Relaxed point defects in SnO2 (Pbcn)

Each is one defect in a periodic cell, named by the atoms that it adds and removes. Nearby atoms may have rearranged, and its site needn't be the most stable one. Unless it was free, the lattice is the bulk crystal's, which may come from another functional.

One O vacancy (O95Sn48, charge +2), loosely relaxed in r2SCAN:
143
Lattice="9.4426 -5.7577 0 -9.4426 -5.7577 0 0 0 -15.9014" pbc="T T T"
O -3.73 -7.926 -15.418
O 0.991 -7.925 -15.433
O 5.701 -7.93 -15.442
O 6.086 -5.052 -15.437
O -8.065 -5.041 -15.448
O -3.351 -5.038 -15.422
O 1.376 -5.038 -15.422
O 0.998 -2.165 -15.442
Sn 0.011 -9.523 -14.574
Sn 7.059 -6.656 -14.581
Sn -7.081 -6.646 -14.59
Sn -2.365 -6.636 -14.578
Sn 2.343 -6.643 -14.562
Sn -4.723 -3.764 -14.576
Sn 0.02 -3.757 -14.558
Sn 4.726 -3.777 -14.568
O -1.356 -8.222 -13.712
O 3.361 -8.232 -13.708
O 3.701 -5.355 -13.695
O 8.433 -5.364 -13.744
O -5.744 -5.344 -13.708
O -1.015 -5.343 -13.697
O -1.346 -2.466 -13.7
O 3.379 -2.468 -13.705
O 1.047 -9.783 -12.787
O -3.427 -6.865 -12.792
O 1.276 -6.913 -12.785
O 6.014 -6.898 -12.798
O -3.673 -4.011 -12.794
O 1.065 -4.02 -12.781
O 5.767 -4.019 -12.801
O 1.306 -1.162 -12.82
Sn -0.007 -11.413 -11.988
Sn -2.411 -8.454 -11.964
Sn 2.353 -8.487 -11.936
Sn -4.739 -5.585 -11.93
Sn -0.009 -5.601 -11.925
Sn 4.72 -5.609 -11.923
Sn -2.367 -2.73 -11.932
Sn 2.369 -2.723 -11.929
O -1.169 -9.837 -11.159
O -1.251 -6.957 -11.006
O -6.007 -6.897 -11.033
O 3.419 -6.915 -11.043
O -5.826 -4.033 -11.037
O -1.102 -4.05 -11.026
O 3.639 -4.031 -11.036
O -1.275 -1.167 -11.048
O -8.478 -5.339 -10.168
O 1.37 -8.286 -10.076
O -3.33 -8.243 -10.114
O 0.993 -5.361 -10.128
O -3.749 -5.347 -10.116
O 5.723 -5.347 -10.129
O -3.373 -2.466 -10.145
O 1.357 -2.462 -10.134
Sn -0.147 -9.501 -9.498
Sn -7.084 -6.619 -9.291
Sn -2.359 -6.617 -9.295
Sn 2.373 -6.62 -9.294
Sn 7.102 -6.64 -9.302
Sn -0.013 -3.754 -9.289
Sn -4.761 -3.726 -9.304
Sn 4.689 -3.749 -9.289
O -0.88 -7.982 -8.374
O -5.691 -7.882 -8.388
O 3.724 -7.89 -8.421
O -1.341 -5.076 -8.382
O -6.192 -4.957 -8.398
O 3.327 -5.029 -8.402
O 8.143 -5.024 -8.413
O -0.985 -2.16 -8.413
O -3.286 -6.514 -7.459
O 1.382 -6.541 -7.457
O 6.121 -6.473 -7.499
O -8.106 -6.398 -7.481
O -3.774 -3.597 -7.496
O 0.99 -3.595 -7.478
O 5.746 -3.623 -7.51
Sn -4.633 -7.826 -6.588
Sn 4.73 -7.73 -6.63
Sn 2.347 -4.873 -6.595
Sn 7.089 -4.891 -6.616
Sn -2.413 -4.827 -6.617
Sn 0.007 -2.003 -6.606
Sn -0.115 -7.565 -6.545
Sn -6.939 -5.04 -6.501
O -1.291 -9.043 -5.788
O 3.291 -9.03 -5.836
O 3.711 -6.165 -5.759
O 8.436 -6.171 -5.757
O -1.375 -3.263 -5.759
O -5.627 -6.255 -5.708
O -1.062 -6.06 -5.677
O 3.397 -3.304 -5.748
O 1.237 -10.33 -4.972
O 1.047 -7.456 -4.86
O 5.785 -7.484 -4.872
O -3.472 -4.582 -4.857
O 6.033 -4.601 -4.868
O 1.129 -1.698 -4.883
O -3.575 -7.502 -4.839
O 1.278 -4.59 -4.848
Sn -2.324 -8.81 -3.951
Sn 2.345 -8.777 -3.997
Sn 4.728 -5.906 -3.978
Sn -2.377 -3.019 -3.966
Sn 2.383 -3.028 -3.966
Sn 0.008 -0.166 -3.982
Sn -4.651 -5.933 -3.92
Sn 0.01 -5.863 -3.906
O -6.05 -4.648 -3.171
O -1.266 -10.379 -3.102
O -5.75 -7.507 -3.095
O -1.054 -7.484 -3.096
O 3.646 -7.499 -3.123
O -1.308 -4.592 -3.081
O 3.436 -4.618 -3.098
O -1.054 -1.743 -3.117
O -3.357 -9.056 -2.188
O 1.34 -9.054 -2.227
O -8.417 -6.175 -2.219
O -3.684 -6.171 -2.155
O 1.026 -6.169 -2.169
O 5.738 -6.176 -2.208
O -3.389 -3.291 -2.197
O 1.352 -3.295 -2.204
Sn -7.067 -4.875 -1.355
Sn -4.717 -7.764 -1.316
Sn -0.01 -7.759 -1.326
Sn 4.698 -7.749 -1.341
Sn 2.382 -4.868 -1.321
Sn 7.095 -4.884 -1.329
Sn -2.345 -4.849 -1.307
Sn -0.005 -1.995 -1.338
O -0.988 -9.357 -0.471
O -6.084 -6.471 -0.484
O -1.361 -6.463 -0.467
O 3.35 -6.474 -0.464
O 8.068 -6.484 -0.48
O -5.711 -3.602 -0.49
O -0.983 -3.583 -0.456
O 3.734 -3.594 -0.462

One O vacancy (O95Sn48, charge +1, atomic moments summing to 0.7 μB), loosely relaxed in r2SCAN:
143
Lattice="9.4426 -5.7577 0 -9.4426 -5.7577 0 0 0 -15.9014" pbc="T T T"
O -3.732 -7.922 -15.424
O 0.99 -7.921 -15.435
O 5.707 -7.927 -15.437
O -8.067 -5.04 -15.442
O -3.35 -5.04 -15.428
O 1.375 -5.038 -15.426
O 6.089 -5.048 -15.434
O 0.995 -2.164 -15.44
Sn 0.013 -9.52 -14.569
Sn -7.086 -6.644 -14.581
Sn -2.368 -6.638 -14.572
Sn 2.346 -6.64 -14.563
Sn 7.065 -6.649 -14.574
Sn -4.718 -3.764 -14.572
Sn 0.017 -3.758 -14.562
Sn 4.73 -3.77 -14.566
O -1.354 -8.224 -13.709
O 3.364 -8.231 -13.711
O 3.708 -5.352 -13.7
O 8.434 -5.357 -13.726
O -5.737 -5.348 -13.709
O -1.012 -5.344 -13.703
O -1.346 -2.466 -13.702
O 3.377 -2.469 -13.707
O 1.056 -9.777 -12.792
O -3.423 -6.878 -12.793
O 1.282 -6.905 -12.794
O 6.014 -6.897 -12.801
O -3.661 -4.014 -12.799
O 1.067 -4.018 -12.791
O 5.784 -4.017 -12.801
O 1.298 -1.153 -12.816
Sn -0.004 -11.389 -11.959
Sn -2.381 -8.464 -11.942
Sn 2.358 -8.48 -11.93
Sn -4.731 -5.59 -11.928
Sn -0.005 -5.598 -11.926
Sn 4.726 -5.6 -11.923
Sn -2.364 -2.724 -11.928
Sn 2.366 -2.72 -11.928
O -1.116 -9.806 -11.088
O 3.432 -6.904 -11.05
O -6.006 -6.9 -11.042
O -1.258 -6.934 -11.025
O -5.809 -4.027 -11.047
O -1.094 -4.041 -11.036
O 3.644 -4.025 -11.044
O -1.28 -1.158 -11.048
O -8.457 -5.346 -10.164
O 1.381 -8.261 -10.099
O -3.348 -8.234 -10.129
O 1.002 -5.353 -10.138
O -3.738 -5.346 -10.126
O 5.728 -5.345 -10.133
O -3.371 -2.466 -10.145
O 1.355 -2.467 -10.139
Sn -0.077 -9.507 -9.38
Sn -7.082 -6.624 -9.292
Sn -2.358 -6.621 -9.294
Sn 2.38 -6.621 -9.294
Sn 7.099 -6.639 -9.292
Sn -0.012 -3.756 -9.287
Sn -4.75 -3.735 -9.297
Sn 4.698 -3.746 -9.289
O -5.697 -7.885 -8.401
O -0.949 -7.94 -8.403
O 3.737 -7.895 -8.423
O -1.352 -5.058 -8.398
O -6.175 -4.97 -8.418
O 3.338 -5.023 -8.413
O 8.113 -5.042 -8.4
O -0.989 -2.165 -8.415
O -3.315 -6.498 -7.467
O 1.398 -6.513 -7.471
O 6.108 -6.479 -7.489
O -8.106 -6.427 -7.489
O -3.76 -3.607 -7.486
O 0.991 -3.593 -7.48
O 5.727 -3.614 -7.497
Sn -4.661 -7.798 -6.598
Sn -0.035 -7.684 -6.589
Sn 4.73 -7.742 -6.624
Sn -2.389 -4.856 -6.615
Sn 2.351 -4.873 -6.605
Sn 7.075 -4.891 -6.608
Sn 0.004 -2.004 -6.608
Sn -7.016 -4.968 -6.549
O -1.323 -9.058 -5.767
O 3.312 -9.024 -5.809
O 3.714 -6.163 -5.758
O -1.362 -3.283 -5.755
O 3.386 -3.294 -5.752
O -5.678 -6.209 -5.738
O 8.425 -6.182 -5.749
O -1.022 -6.133 -5.732
O 1.234 -10.334 -4.926
O 5.787 -7.492 -4.861
O -3.457 -4.599 -4.857
O 1.279 -4.594 -4.852
O 6.014 -4.609 -4.856
O 1.114 -1.705 -4.874
O -3.606 -7.497 -4.843
O 1.066 -7.462 -4.849
Sn -2.342 -8.808 -3.96
Sn 2.347 -8.78 -3.989
Sn 4.722 -5.915 -3.975
Sn -2.371 -3.031 -3.971
Sn 2.372 -3.032 -3.971
Sn -0.001 -0.166 -3.978
Sn -4.68 -5.928 -3.946
Sn 0.006 -5.887 -3.941
O -6.045 -4.641 -3.152
O -1.279 -10.38 -3.095
O -5.768 -7.502 -3.097
O -1.064 -7.49 -3.097
O 3.648 -7.5 -3.108
O -1.303 -4.608 -3.091
O 3.432 -4.618 -3.097
O -1.06 -1.747 -3.109
O -3.363 -9.052 -2.187
O 1.344 -9.052 -2.211
O -8.425 -6.173 -2.207
O -3.7 -6.167 -2.171
O 1.016 -6.165 -2.179
O 5.735 -6.173 -2.2
O -3.382 -3.292 -2.196
O 1.349 -3.293 -2.2
Sn -4.724 -7.761 -1.324
Sn -0.013 -7.757 -1.331
Sn 4.705 -7.751 -1.337
Sn -7.069 -4.876 -1.348
Sn -2.347 -4.861 -1.319
Sn 2.376 -4.871 -1.327
Sn 7.094 -4.881 -1.329
Sn -0.008 -1.997 -1.337
O -0.988 -9.356 -0.467
O -6.088 -6.473 -0.478
O -1.367 -6.468 -0.466
O 3.351 -6.473 -0.464
O 8.069 -6.482 -0.474
O -5.709 -3.602 -0.483
O -0.987 -3.59 -0.46
O 3.732 -3.595 -0.463

One Sn vacancy (O96Sn47, charge -4), loosely relaxed in r2SCAN:
143
Lattice="9.4426 -5.7577 0 -9.4426 -5.7577 0 0 0 -15.9014" pbc="T T T"
O 1.158 -7.886 -15.546
O -8.087 -5.099 -15.493
O 6.005 -5.074 -15.469
O -3.745 -7.927 -15.448
O 5.754 -7.915 -15.421
O -3.339 -5.046 -15.413
O 1.394 -4.998 -15.421
O 0.994 -2.176 -15.444
Sn -2.34 -6.685 -14.562
Sn 2.329 -6.677 -14.587
Sn -7.139 -6.557 -14.569
Sn 4.708 -3.757 -14.583
Sn -4.691 -3.739 -14.55
Sn 0.013 -3.746 -14.568
Sn 7.09 -6.578 -14.542
O 3.441 -8.18 -13.675
O -5.692 -5.334 -13.713
O -1.016 -5.298 -13.706
O 3.671 -5.332 -13.713
O -1.368 -2.482 -13.721
O 3.348 -2.44 -13.737
O -1.324 -8.104 -13.646
O 8.232 -5.333 -13.583
O -3.479 -6.871 -12.775
O 5.951 -6.928 -12.784
O 1.342 -6.849 -12.759
O -3.631 -3.999 -12.774
O 1.06 -4.006 -12.783
O 5.714 -3.987 -12.785
O 1.257 -1.172 -12.812
O 1.274 -9.907 -12.684
Sn -0.012 -11.251 -12.052
Sn -2.327 -8.477 -11.999
Sn 2.352 -2.692 -11.955
Sn 2.346 -8.494 -11.946
Sn -4.725 -5.568 -11.922
Sn -0.01 -5.607 -11.949
Sn 4.69 -5.599 -11.949
Sn -2.343 -2.679 -11.931
O -1.095 -9.753 -11.01
O -6.017 -6.884 -11.044
O -1.278 -6.878 -11.019
O 3.453 -6.914 -11.022
O -5.755 -3.995 -11.01
O -1.084 -4.017 -11.042
O 3.605 -4.023 -11.041
O -1.261 -1.127 -11.04
O -3.362 -8.23 -10.163
O 1.367 -8.219 -10.105
O -8.493 -5.384 -10.105
O -3.715 -5.352 -10.11
O 0.997 -5.351 -10.134
O 5.706 -5.349 -10.142
O -3.338 -2.468 -10.112
O 1.373 -2.488 -10.128
Sn -0.005 -9.517 -9.305
Sn -7.092 -6.619 -9.307
Sn -2.347 -6.649 -9.3
Sn 2.38 -6.63 -9.3
Sn 7.12 -6.609 -9.317
Sn -0.015 -3.757 -9.305
Sn -4.718 -3.746 -9.281
Sn 4.705 -3.74 -9.32
O -5.711 -7.903 -8.425
O -0.99 -7.923 -8.403
O 3.737 -7.913 -8.395
O -6.091 -5.034 -8.411
O -1.369 -5.042 -8.408
O 3.349 -5.029 -8.412
O 8.067 -5.026 -8.403
O -0.983 -2.158 -8.416
O 0.986 -9.363 -7.478
O -8.055 -6.491 -7.472
O -3.34 -6.488 -7.482
O 1.381 -6.484 -7.481
O 6.105 -6.484 -7.493
O -3.733 -3.609 -7.465
O 0.979 -3.612 -7.484
O 5.699 -3.599 -7.499
Sn -4.713 -7.763 -6.622
Sn 0.016 -7.765 -6.613
Sn 4.745 -7.755 -6.61
Sn -7.09 -4.878 -6.619
Sn -2.365 -4.893 -6.61
Sn 2.343 -4.887 -6.611
Sn 7.062 -4.879 -6.619
Sn 0.011 -2.005 -6.624
O 3.379 -9.052 -5.753
O -1.36 -9.048 -5.767
O -5.722 -6.168 -5.767
O -0.997 -6.177 -5.751
O 3.721 -6.171 -5.757
O 8.437 -6.175 -5.774
O -1.357 -3.295 -5.764
O 3.355 -3.291 -5.767
O 1.291 -10.39 -4.872
O -3.639 -7.494 -4.875
O 1.095 -7.512 -4.865
O 5.815 -7.499 -4.86
O -3.44 -4.624 -4.859
O 1.269 -4.636 -4.858
O 5.976 -4.606 -4.89
O 1.078 -1.754 -4.875
Sn -2.357 -8.8 -3.964
Sn 2.371 -8.82 -3.956
Sn -4.726 -5.93 -3.968
Sn 4.734 -5.921 -3.964
Sn -2.354 -3.059 -3.965
Sn 2.346 -3.058 -3.97
Sn 0.001 -0.173 -3.98
Sn 0.005 -5.965 -3.934
O -1.336 -10.427 -3.17
O -5.792 -7.516 -3.135
O -1.061 -7.521 -3.099
O 3.677 -7.514 -3.104
O -6.01 -4.639 -3.093
O -1.298 -4.643 -3.109
O 3.405 -4.646 -3.121
O -1.05 -1.773 -3.123
O -3.476 -9.09 -2.281
O 1.331 -9.084 -2.242
O -8.412 -6.195 -2.244
O -3.684 -6.183 -2.218
O 1.02 -6.194 -2.189
O 5.768 -6.173 -2.223
O -3.365 -3.294 -2.197
O 1.337 -3.295 -2.204
Sn -4.734 -7.757 -1.339
Sn 4.747 -7.72 -1.305
Sn -2.347 -4.876 -1.309
Sn 2.355 -4.886 -1.326
Sn -7.1 -4.845 -1.271
Sn 7.101 -4.834 -1.309
Sn -0.007 -1.96 -1.314
Sn -0.007 -7.83 -1.206
O -1.151 -9.267 -0.567
O -6.047 -6.479 -0.496
O 8.02 -6.501 -0.503
O -1.356 -6.431 -0.463
O 3.434 -6.403 -0.471
O -5.649 -3.582 -0.483
O -0.979 -3.588 -0.489
O 3.711 -3.587 -0.494

One Sn vacancy (O96Sn47, charge -3, atomic moments summing to 0.8 μB), loosely relaxed in r2SCAN:
143
Lattice="9.4426 -5.7577 0 -9.4426 -5.7577 0 0 0 -15.9014" pbc="T T T"
O 1.178 -7.91 -15.572
O -3.748 -7.921 -15.451
O -8.076 -5.053 -15.457
O 6.012 -5.071 -15.469
O 5.748 -7.913 -15.426
O -3.34 -5.045 -15.419
O 1.384 -5.012 -15.423
O 0.989 -2.157 -15.444
Sn -2.346 -6.675 -14.562
Sn 2.334 -6.668 -14.574
Sn -7.131 -6.573 -14.552
Sn 4.715 -3.755 -14.58
Sn -4.687 -3.738 -14.551
Sn 0.014 -3.743 -14.563
Sn 7.089 -6.581 -14.544
O 3.433 -8.185 -13.68
O -1.314 -8.107 -13.658
O -5.692 -5.339 -13.723
O -1.017 -5.299 -13.708
O 3.677 -5.332 -13.711
O -1.364 -2.475 -13.72
O 3.351 -2.447 -13.731
O 8.254 -5.328 -13.593
O -3.476 -6.875 -12.784
O 1.32 -6.875 -12.775
O 5.961 -6.923 -12.79
O -3.632 -4.002 -12.78
O 1.07 -4.016 -12.79
O 5.732 -3.995 -12.793
O 1.249 -1.183 -12.813
O 1.314 -9.955 -12.69
Sn -0.015 -11.274 -12.03
Sn -2.326 -8.478 -11.996
Sn 2.35 -8.493 -11.944
Sn -4.725 -5.572 -11.923
Sn -0.011 -5.607 -11.949
Sn 4.7 -5.596 -11.945
Sn -2.345 -2.685 -11.93
Sn 2.354 -2.7 -11.946
O -6.02 -6.882 -11.05
O -1.074 -9.748 -11.027
O -1.283 -6.879 -11.028
O 3.444 -6.906 -11.034
O -5.756 -3.995 -11.018
O -1.078 -4.014 -11.046
O 3.616 -4.022 -11.045
O -1.266 -1.128 -11.041
O -3.358 -8.233 -10.166
O 1.367 -8.222 -10.117
O -8.482 -5.379 -10.117
O -3.715 -5.352 -10.117
O 0.999 -5.351 -10.141
O 5.712 -5.35 -10.143
O -3.345 -2.468 -10.119
O 1.369 -2.487 -10.13
Sn -0.005 -9.519 -9.304
Sn -7.088 -6.623 -9.305
Sn -2.347 -6.65 -9.3
Sn 2.379 -6.631 -9.3
Sn 7.114 -6.618 -9.311
Sn -0.015 -3.76 -9.301
Sn -4.721 -3.75 -9.281
Sn 4.708 -3.743 -9.316
O -5.709 -7.904 -8.427
O -0.988 -7.924 -8.408
O 3.737 -7.913 -8.402
O -6.094 -5.035 -8.414
O -1.371 -5.043 -8.412
O 3.35 -5.031 -8.416
O 8.067 -5.029 -8.409
O -0.984 -2.159 -8.415
O 0.986 -9.361 -7.481
O -8.059 -6.488 -7.476
O -3.341 -6.486 -7.484
O 1.379 -6.483 -7.484
O 6.104 -6.482 -7.491
O -3.733 -3.606 -7.469
O 0.98 -3.608 -7.483
O 5.702 -3.599 -7.497
Sn -4.713 -7.761 -6.623
Sn 0.015 -7.762 -6.615
Sn 4.742 -7.755 -6.612
Sn -7.091 -4.878 -6.62
Sn -2.366 -4.891 -6.613
Sn 2.345 -4.885 -6.615
Sn 7.064 -4.878 -6.619
Sn 0.011 -2.003 -6.621
O 3.376 -9.051 -5.754
O -1.359 -9.048 -5.764
O -5.725 -6.169 -5.765
O -1 -6.176 -5.752
O 3.718 -6.17 -5.757
O 8.437 -6.172 -5.768
O -1.356 -3.295 -5.763
O 3.357 -3.291 -5.766
O 1.291 -10.388 -4.866
O -3.645 -7.497 -4.869
O 1.088 -7.509 -4.862
O 5.808 -7.5 -4.857
O -3.438 -4.625 -4.857
O 1.273 -4.634 -4.857
O 5.984 -4.61 -4.881
O 1.076 -1.748 -4.865
Sn -2.362 -8.801 -3.967
Sn 2.367 -8.815 -3.962
Sn -4.726 -5.929 -3.97
Sn 4.73 -5.922 -3.966
Sn -2.358 -3.057 -3.97
Sn 2.349 -3.057 -3.972
Sn 0.001 -0.169 -3.975
Sn 0.003 -5.955 -3.944
O -1.323 -10.412 -3.149
O -5.799 -7.51 -3.124
O -1.068 -7.514 -3.098
O 3.669 -7.511 -3.099
O -6.011 -4.633 -3.094
O -1.296 -4.636 -3.105
O 3.41 -4.64 -3.113
O -1.058 -1.764 -3.119
O -3.456 -9.077 -2.259
O 1.327 -9.08 -2.235
O -8.424 -6.18 -2.213
O -3.698 -6.178 -2.209
O 1.013 -6.193 -2.189
O 5.758 -6.171 -2.215
O -3.366 -3.292 -2.196
O 1.337 -3.295 -2.202
Sn -4.744 -7.753 -1.336
Sn 4.739 -7.727 -1.31
Sn -2.349 -4.877 -1.315
Sn 2.353 -4.887 -1.327
Sn -7.09 -4.842 -1.287
Sn 7.098 -4.84 -1.311
Sn -0.017 -1.975 -1.323
Sn -0.019 -7.817 -1.241
O -1.136 -9.271 -0.536
O -6.077 -6.475 -0.484
O 8.035 -6.49 -0.494
O -1.357 -6.438 -0.464
O 3.409 -6.422 -0.466
O -5.659 -3.587 -0.477
O -0.98 -3.591 -0.482
O 3.707 -3.588 -0.486

One interstitial Sn atom (O96Sn49, charge +4), loosely relaxed in r2SCAN:
145
Lattice="9.4426 -5.7577 0 -9.4426 -5.7577 0 0 0 -15.9014" pbc="T T T"
O 5.693 -7.986 -15.451
O -8.033 -5.119 -15.488
O 6.071 -5.088 -15.469
O 1.012 -2.18 -15.474
O -3.667 -7.958 -15.424
O 0.98 -7.984 -15.399
O -3.285 -5.093 -15.447
O 1.398 -5.075 -15.437
Sn -0.008 -9.689 -14.705
Sn -4.73 -3.908 -14.747
Sn 0.036 -3.771 -14.657
Sn 4.708 -3.793 -14.657
Sn -7.042 -6.697 -14.625
Sn -2.286 -6.68 -14.601
Sn 2.369 -6.691 -14.61
Sn 7.029 -6.689 -14.647
O 3.403 -8.295 -13.777
O -5.679 -5.396 -13.706
O 3.708 -5.35 -13.701
O 8.356 -5.404 -13.694
O -1.054 -5.265 -13.694
O -1.355 -2.45 -13.737
O 3.429 -2.474 -13.696
O -1.166 -8.233 -13.555
O 1.073 -9.852 -12.918
O 5.851 -3.997 -12.909
O 1.326 -1.133 -12.853
O -3.351 -6.837 -12.809
O 1.281 -6.717 -12.803
O -3.766 -3.87 -12.757
O 1.051 -3.887 -12.844
O 5.822 -6.964 -12.728
Sn 0.029 -11.43 -11.964
Sn 4.241 -8.279 -11.982
Sn -2.49 -8.452 -11.922
Sn 0.509 -8.276 -11.885
Sn -4.725 -5.671 -11.904
Sn 0.005 -5.355 -11.947
Sn 4.737 -5.35 -11.921
Sn -2.205 -2.694 -11.948
Sn 2.372 -2.663 -11.934
O -0.927 -9.628 -11.112
O -1.073 -6.969 -11.14
O 3.464 -6.721 -11.071
O -1.346 -1.08 -11.059
O -6.02 -6.893 -11.015
O -1.105 -3.998 -10.959
O 3.691 -3.887 -11.022
O -5.773 -4.1 -10.948
O -3.532 -2.474 -10.316
O -8.46 -5.397 -10.161
O -3.608 -5.406 -10.174
O 1.036 -5.352 -10.168
O 5.799 -5.267 -10.175
O 1.318 -2.476 -10.17
O 1.346 -8.296 -10.09
O -3.339 -8.209 -10.132
Sn 2.376 -6.691 -9.26
Sn 7.033 -6.681 -9.266
Sn -7.096 -6.698 -9.242
Sn -2.283 -6.689 -9.22
Sn -4.688 -3.934 -9.165
Sn 0.038 -3.794 -9.21
Sn 4.711 -3.77 -9.212
Sn 0.036 -9.665 -9.119
O 3.768 -7.985 -8.472
O -0.947 -7.986 -8.417
O -5.707 -7.938 -8.394
O -6.106 -5.119 -8.379
O -1.326 -5.088 -8.398
O 3.349 -5.076 -8.432
O 8.031 -5.092 -8.422
O -1.03 -2.203 -8.444
O -8.136 -6.459 -7.497
O -3.356 -6.467 -7.491
O 1.366 -6.485 -7.495
O 6.039 -6.472 -7.51
O -3.657 -3.589 -7.483
O 1.031 -3.572 -7.468
O 5.751 -3.585 -7.479
O 1.048 -9.367 -7.423
Sn -4.691 -7.774 -6.583
Sn 0.032 -7.772 -6.579
Sn 4.718 -7.779 -6.612
Sn -7.086 -4.938 -6.553
Sn -2.343 -4.911 -6.575
Sn 2.359 -4.896 -6.598
Sn 7.055 -4.903 -6.586
Sn -0.009 -2.01 -6.6
O -1.335 -9.073 -5.768
O 3.385 -9.082 -5.768
O 3.711 -6.191 -5.774
O 8.417 -6.187 -5.766
O -1.339 -3.312 -5.757
O 3.393 -3.315 -5.756
O -5.721 -6.207 -5.742
O -0.994 -6.197 -5.746
O -3.612 -7.491 -4.854
O 5.801 -7.495 -4.876
O -3.43 -4.619 -4.857
O 1.295 -4.618 -4.858
O 6.008 -4.612 -4.85
O 1.084 -1.734 -4.869
O 1.286 -10.382 -4.837
O 1.1 -7.494 -4.849
Sn -2.332 -8.796 -3.982
Sn 2.372 -8.805 -3.983
Sn -4.694 -5.93 -3.975
Sn 0.026 -5.921 -3.97
Sn 4.72 -5.921 -3.996
Sn -2.366 -3.039 -3.984
Sn 2.372 -3.036 -3.983
Sn -0.004 -0.172 -3.99
O -1.267 -10.377 -3.109
O -5.781 -7.492 -3.096
O -1.056 -7.495 -3.09
O 3.646 -7.495 -3.117
O -5.982 -4.623 -3.129
O -1.261 -4.611 -3.116
O 3.451 -4.617 -3.108
O -1.086 -1.734 -3.112
O -3.359 -9.069 -2.209
O 1.36 -9.083 -2.199
O -8.418 -6.207 -2.223
O -3.67 -6.188 -2.2
O 1.034 -6.191 -2.192
O 5.739 -6.197 -2.22
O -3.362 -3.317 -2.197
O 1.352 -3.314 -2.21
Sn -4.687 -7.767 -1.366
Sn 0.027 -7.78 -1.356
Sn 4.714 -7.772 -1.387
Sn -7.054 -4.937 -1.412
Sn -2.306 -4.904 -1.381
Sn 2.386 -4.895 -1.369
Sn 7.087 -4.911 -1.39
Sn -0.006 -2.015 -1.382
O -1.04 -9.347 -0.486
O -6.002 -6.457 -0.468
O -1.292 -6.473 -0.455
O 3.381 -6.484 -0.472
O 8.1 -6.468 -0.476
O -5.745 -3.609 -0.542
O -1.004 -3.586 -0.488
O 3.716 -3.571 -0.498
